Relaxed crystal structures

ScIr3B (Pm-3m), relaxed in r2SCAN+rVV10:
{"group": "Pm-3m", "cell": {"a": 4.106}, "sites": [["Sc", "1a", 0, 0, 0], ["Ir", "3c", 0, 0.5, 0.5], ["B", "1b", 0.5, 0.5, 0.5]]}

ScPd (Pm-3m), relaxed in r2SCAN+rVV10:
{"group": "Pm-3m", "cell": {"a": 3.282}, "sites": [["Sc", "1a", 0, 0, 0], ["Pd", "1b", 0.5, 0.5, 0.5]]}

ScPt3 (Pm-3m), relaxed in r2SCAN+rVV10:
{"group": "Pm-3m", "cell": {"a": 3.963}, "sites": [["Sc", "1a", 0, 0, 0], ["Pt", "3c", 0, 0.5, 0.5]]}

Pt (Fm-3m), no spin, relaxed in r2SCAN+rVV10:
{"group": "Fm-3m", "cell": {"a": 3.925}, "sites": [["Pt", "4a", 0, 0, 0]]}

ScRh (Pm-3m), relaxed in r2SCAN+rVV10:
{"group": "Pm-3m", "cell": {"a": 3.199}, "sites": [["Sc", "1a", 0, 0, 0], ["Rh", "1b", 0.5, 0.5, 0.5]]}

ScIr (Pm-3m), relaxed in r2SCAN+rVV10:
{"group": "Pm-3m", "cell": {"a": 3.202}, "sites": [["Sc", "1a", 0, 0, 0], ["Ir", "1b", 0.5, 0.5, 0.5]]}

TiIr (Pm-3m), relaxed in r2SCAN+rVV10:
{"group": "Pm-3m", "cell": {"a": 3.097}, "sites": [["Ti", "1a", 0, 0, 0], ["Ir", "1b", 0.5, 0.5, 0.5]]}

ScRh3 (Pm-3m), relaxed in r2SCAN+rVV10:
{"group": "Pm-3m", "cell": {"a": 3.882}, "sites": [["Sc", "1a", 0, 0, 0], ["Rh", "3c", 0, 0.5, 0.5]]}

ScRh3B (Pm-3m), relaxed in r2SCAN+rVV10:
{"group": "Pm-3m", "cell": {"a": 4.08}, "sites": [["Sc", "1a", 0, 0, 0], ["Rh", "3c", 0, 0.5, 0.5], ["B", "1b", 0.5, 0.5, 0.5]]}

ScIr3 (Pm-3m), relaxed in r2SCAN+rVV10:
{"group": "Pm-3m", "cell": {"a": 3.906}, "sites": [["Sc", "1a", 0, 0, 0], ["Ir", "3c", 0, 0.5, 0.5]]}
